Relaxed structures from a DFT study of Ti(N(CH3)2)2(NH2)Cl2 adsorbed on N/Ti-terminated TiN(100)

They can include metastable forms and reference structures, such as a clean host or a free molecule. Learned potentials proposed many of the starting structures, and made any amorphous part.

A slab (C4Cl2H14N63Ti61), relaxed in rev-vdW-DF2 with the first 60 atoms held:
144
Lattice="12.3329 0 0 -5.8037 10.882 0 0 0 25" pbc="T T F"
N 0.01 0 6
Ti 7.627 0.363 6
N 2.912 0.726 6
Ti 10.529 1.088 6
N 5.814 1.451 6
Ti 1.098 1.814 6
N 8.716 2.176 6
Ti 4 2.539 6
N -0.715 2.902 6
Ti 6.902 3.265 6
N 2.186 3.627 6
Ti 9.804 3.99 6
N 5.088 4.353 6
Ti 0.373 4.715 6
N 7.99 5.078 6
Ti 3.275 5.441 6
N -1.441 5.804 6
Ti 6.177 6.167 6
N 1.461 6.529 6
Ti -3.255 6.892 6
N 4.363 7.255 6
Ti -0.353 7.617 6
N 7.265 7.98 6
Ti 2.549 8.343 6
N -2.166 8.706 6
Ti 5.451 9.068 6
N 0.736 9.431 6
Ti -3.98 9.794 6
N 3.637 10.156 6
Ti -1.078 10.519 6
Ti 0.01 0 8.115
N 7.627 0.363 8.115
Ti 2.912 0.726 8.115
N 10.529 1.088 8.115
Ti 5.814 1.451 8.115
N 1.098 1.814 8.115
Ti 8.716 2.176 8.115
N 4 2.539 8.115
Ti -0.715 2.902 8.115
N 6.902 3.265 8.115
Ti 2.186 3.627 8.115
N 9.804 3.99 8.115
Ti 5.088 4.353 8.115
N 0.373 4.715 8.115
Ti 7.99 5.078 8.115
N 3.275 5.441 8.115
Ti -1.441 5.804 8.115
N 6.177 6.167 8.115
Ti 1.461 6.529 8.115
N -3.255 6.892 8.115
Ti 4.363 7.255 8.115
N -0.353 7.617 8.115
Ti 7.265 7.98 8.115
N 2.549 8.343 8.115
Ti -2.166 8.706 8.115
N 5.451 9.068 8.115
Ti 0.736 9.431 8.115
N -3.98 9.794 8.115
Ti 3.637 10.156 8.115
N -1.078 10.519 8.115
Ti 7.619 0.365 10.218
N 2.912 0.725 10.248
Ti 10.538 1.086 10.218
N 5.813 1.457 10.244
Ti 1.104 1.81 10.216
N 8.712 2.178 10.243
Ti 4.017 2.567 10.23
N -0.715 2.902 10.242
Ti 6.886 3.298 10.23
N 2.194 3.631 10.243
Ti 9.789 3.999 10.221
Ti 0.379 4.709 10.218
Ti 3.316 5.45 10.234
N -1.444 5.806 10.243
N 1.465 6.527 10.242
Ti -3.291 6.89 10.23
Ti -0.359 7.623 10.218
Ti 2.567 8.332 10.222
N -2.172 8.703 10.244
Ti 5.462 9.027 10.234
N 0.737 9.43 10.243
Ti -3.997 9.765 10.23
N 3.641 10.155 10.242
Ti -1.083 10.522 10.217
N -5.794 10.874 10.243
N 5.094 4.362 10.263
N 7.984 5.082 10.262
N 4.368 7.251 10.255
N 7.259 7.971 10.263
Ti 6.178 6.166 10.402
Ti 0.008 0.017 12.235
Ti 2.913 0.725 12.233
Ti 5.818 1.436 12.239
Ti 8.724 2.162 12.229
Ti -0.715 2.902 12.232
Ti 2.171 3.621 12.236
Ti -1.424 5.804 12.229
Ti 1.444 6.531 12.224
Ti -2.152 8.709 12.239
Ti 0.734 9.432 12.233
Ti 3.627 10.171 12.224
N 6.91 3.237 12.337
N 9.837 3.97 12.332
N 3.248 5.439 12.346
N -3.226 6.898 12.338
N 5.44 9.093 12.345
N 7.627 0.362 12.387
N 10.53 1.087 12.388
N 1.1 1.813 12.386
N 3.987 2.517 12.364
Ti 5.072 4.32 12.435
N 0.374 4.715 12.388
Ti 8.041 5.048 12.376
Ti 4.322 7.28 12.417
N -0.353 7.618 12.387
Ti 7.286 8.01 12.435
N 2.522 8.359 12.354
N -3.967 9.816 12.364
N -1.078 10.519 12.387
N 6.184 6.162 12.511
N 4.359 7.252 14.526
N 5.013 4.274 14.596
Ti 6.147 6.184 14.577
N 7.295 8.083 14.596
H 3.025 5.051 14.727
H 5.664 9.459 14.726
H 6.682 2.964 14.819
Cl 8.247 4.928 14.829
H -3.093 7.237 14.82
H 5.071 2.195 15.04
H 3.622 6.745 15.022
H 4.453 8.135 15.034
H -3.182 9.021 15.039
H 3.176 3.311 15.061
H -5.068 10.156 15.064
C 5.676 3.113 15.218
C 3.671 4.299 15.196
C -3.702 8.053 15.218
C 6.633 9.25 15.196
H 5.754 3.249 16.313
H 3.727 4.493 16.283
H -3.784 7.919 16.313
H 6.486 9.106 16.283
Cl 6.009 6.267 16.935

A slab (C4Cl2H14N63Ti61), relaxed in rev-vdW-DF2 with the first 60 atoms held:
144
Lattice="12.3329 0 0 -5.8037 10.882 0 0 0 25" pbc="T T F"
N 0.01 0 6
Ti 7.627 0.363 6
N 2.912 0.726 6
Ti 10.529 1.088 6
N 5.814 1.451 6
Ti 1.098 1.814 6
N 8.716 2.176 6
Ti 4 2.539 6
N -0.715 2.902 6
Ti 6.902 3.265 6
N 2.186 3.627 6
Ti 9.804 3.99 6
N 5.088 4.353 6
Ti 0.373 4.715 6
N 7.99 5.078 6
Ti 3.275 5.441 6
N -1.441 5.804 6
Ti 6.177 6.167 6
N 1.461 6.529 6
Ti -3.255 6.892 6
N 4.363 7.255 6
Ti -0.353 7.617 6
N 7.265 7.98 6
Ti 2.549 8.343 6
N -2.166 8.706 6
Ti 5.451 9.068 6
N 0.736 9.431 6
Ti -3.98 9.794 6
N 3.637 10.156 6
Ti -1.078 10.519 6
Ti 0.01 0 8.115
N 7.627 0.363 8.115
Ti 2.912 0.726 8.115
N 10.529 1.088 8.115
Ti 5.814 1.451 8.115
N 1.098 1.814 8.115
Ti 8.716 2.176 8.115
N 4 2.539 8.115
Ti -0.715 2.902 8.115
N 6.902 3.265 8.115
Ti 2.186 3.627 8.115
N 9.804 3.99 8.115
Ti 5.088 4.353 8.115
N 0.373 4.715 8.115
Ti 7.99 5.078 8.115
N 3.275 5.441 8.115
Ti -1.441 5.804 8.115
N 6.177 6.167 8.115
Ti 1.461 6.529 8.115
N -3.255 6.892 8.115
Ti 4.363 7.255 8.115
N -0.353 7.617 8.115
Ti 7.265 7.98 8.115
N 2.549 8.343 8.115
Ti -2.166 8.706 8.115
N 5.451 9.068 8.115
Ti 0.736 9.431 8.115
N -3.98 9.794 8.115
Ti 3.637 10.156 8.115
N -1.078 10.519 8.115
Ti 7.631 0.36 10.218
Ti 10.57 1.099 10.239
N 5.811 1.453 10.245
N 8.72 2.174 10.243
Ti 3.969 2.529 10.231
Ti 6.899 3.268 10.22
Ti 9.823 3.979 10.227
N 5.083 4.348 10.244
Ti 0.375 4.682 10.231
N 7.993 5.076 10.241
Ti 3.262 5.418 10.222
N -1.438 5.802 10.241
Ti 6.173 6.167 10.213
N 1.46 6.522 10.242
Ti -3.257 6.892 10.22
N 4.364 7.256 10.245
Ti -0.348 7.614 10.22
N 7.266 7.986 10.242
Ti 2.552 8.341 10.211
N -2.171 8.707 10.246
Ti 5.467 9.095 10.223
N 0.734 9.432 10.242
Ti -3.992 9.829 10.231
N 3.643 10.162 10.242
Ti -1.093 10.528 10.223
N 0.016 0.008 10.256
N 2.905 0.73 10.269
N -0.71 2.901 10.258
N 2.18 3.618 10.266
Ti 1.095 1.815 10.38
Ti 5.824 1.454 12.236
Ti 8.701 2.174 12.232
Ti 5.099 4.354 12.235
Ti 7.987 5.078 12.23
Ti -1.446 5.817 12.235
Ti 1.462 6.545 12.229
Ti 4.365 7.251 12.228
Ti 7.266 7.967 12.228
Ti -2.162 8.694 12.235
Ti 0.735 9.431 12.232
Ti 3.624 10.147 12.226
N 4.028 2.545 12.336
N 0.369 4.743 12.338
N 3.291 5.467 12.338
N -3.974 9.766 12.347
N -1.054 10.505 12.341
N 7.628 0.36 12.389
Ti 2.953 0.7 12.38
N 10.504 1.079 12.358
Ti -0.743 2.926 12.404
N 6.902 3.265 12.39
Ti 2.201 3.66 12.375
N 9.779 4.002 12.351
N 6.176 6.167 12.384
N -3.257 6.89 12.39
N -0.351 7.619 12.391
N 2.551 8.342 12.384
N 5.438 9.046 12.356
Ti 6.526 10.871 12.408
N 1.098 1.825 12.53
N -5.718 10.821 14.541
N -0.858 3.026 14.595
Ti 0.917 1.837 14.75
H -1.808 4.927 14.681
H 10.236 1.304 14.811
H -0.006 4.96 14.826
H -5.041 10.098 14.806
Cl 3.114 0.586 14.855
H 9.378 2.864 14.923
Cl 2.362 3.838 14.861
C -0.911 4.406 15.094
H 5.761 10.64 15.076
C 10.32 2.331 15.184
H -1.029 4.433 16.192
H 10.39 2.308 16.288
N 0.808 1.713 16.705
H -4.887 10.483 16.861
H 0.793 3.803 17.061
C 0.964 0.5 17.484
C 0.848 2.854 17.603
H 1.943 0.49 18.006
H 1.793 2.861 18.185
H 0.18 0.424 18.265
H 0.018 2.817 18.338
